Relaxed structures from a DFT study of the aqueous cleavage of the Ge-S bond of GeH2(OH)-SGeH3 (a cluster model of GeS2) by water; 3 further explicit waters

They can include metastable forms and fragments. Learned potentials proposed many of the starting structures.

The reactants' complex (2 Ge, 14 H, 5 O and 1 S atoms, singlet), relaxed in B3LYP-D4 in a continuum of water:
22
pbc="F F F"
O 0.579 0.452 1.768
Ge -0.724 -0.713 2.242
S -1.97 -1.294 0.461
Ge -0.534 -2.633 -0.69
O 1.077 0.884 -2.429
O -0.409 2.822 0.869
O 2.3 -0.175 -0.23
O -1.357 1.497 -1.318
H -0.819 2.431 0.054
H -1.69 -0.016 3.209
H 0.035 -1.929 2.777
H 0.566 -3.08 0.282
H -1.386 -3.813 -1.18
H 0.03 -1.829 -1.868
H 0.985 0.158 -3.065
H 1.555 0.486 -1.657
H 0.213 1.339 1.509
H -1.152 3.166 1.388
H 3.134 0.271 -0.017
H 1.692 0.037 0.525
H -0.503 1.266 -1.763
H -1.622 0.673 -0.865

The products' complex (2 Ge, 14 H, 5 O and 1 S atoms, singlet), relaxed in B3LYP-D4 in a continuum of water:
22
pbc="F F F"
O -1.76 -0.661 -0.532
Ge -2.077 -0.349 1.216
S 1.972 -1.603 1.376
Ge 2.616 -0.215 -0.304
O -0.579 0.396 1.925
O -1.085 1.691 -1.747
O -0.185 -2.849 -1.058
O 0.179 2.623 0.503
H -0.613 2.108 -0.982
H -3.144 0.731 1.394
H -2.319 -1.73 1.826
H 3.735 -0.899 -1.106
H 1.389 0.066 -1.178
H 3.126 1.048 0.403
H -0.038 1.838 1.065
H 1.179 -2.352 0.568
H -1.554 0.175 -1.026
H -1.845 2.266 -1.921
H -0.731 -2.038 -0.914
H 0.407 -2.619 -1.79
H 0.186 -0.22 1.889
H 1.142 2.593 0.395

An intermediate (2 Ge, 14 H, 5 O and 1 S atoms, singlet), relaxed in B3LYP-D4 in a continuum of water:
22
pbc="F F F"
O 0.6 -0.317 -1.012
Ge 1.189 -0.784 0.773
S -0.845 -2.331 0.991
Ge -2.464 -0.812 1.12
O 1.669 2.968 0.291
O -0.498 1.987 -0.955
O 2.608 0.477 0.566
O -0.9 -2.144 -2.147
H 0.03 -0.995 -1.5
H 2.051 -2.047 0.747
H 0.594 0.061 1.899
H -3.66 -1.394 1.903
H -2.946 -0.392 -0.286
H -1.933 0.442 1.853
H 0.217 2.464 -0.449
H 1.549 3.328 1.183
H 0.119 0.598 -1.036
H -1.258 1.942 -0.354
H 3.238 0.228 -0.129
H 2.076 2.064 0.424
H -0.379 -2.807 -2.628
H -1.058 -2.535 -1.253

A reactant or product on its own (2 Ge, 6 H, 1 O and 1 S atoms, singlet), relaxed in B3LYP-D4 in a continuum of water:
10
pbc="F F F"
O 0.272 1.659 -1.453
Ge -0.285 -0.071 -1.526
S -1.399 -0.6 0.344
Ge 0.287 -0.546 1.859
H -0.475 2.279 -1.447
H 1.03 -0.848 -1.632
H -1.279 -0.241 -2.683
H 1.46 -1.374 1.311
H 0.705 0.913 2.102
H -0.317 -1.172 3.124

A reactant or product on its own (1 Ge, 4 H and 1 S atoms, singlet), relaxed in B3LYP-D4 in a continuum of water:
6
pbc="F F F"
S -0.624 -0.178 1.606
Ge -0.054 0.165 -0.561
H 0.559 -0.721 1.964
H 1.147 1.124 -0.62
H -1.311 0.794 -1.176
H 0.282 -1.185 -1.213
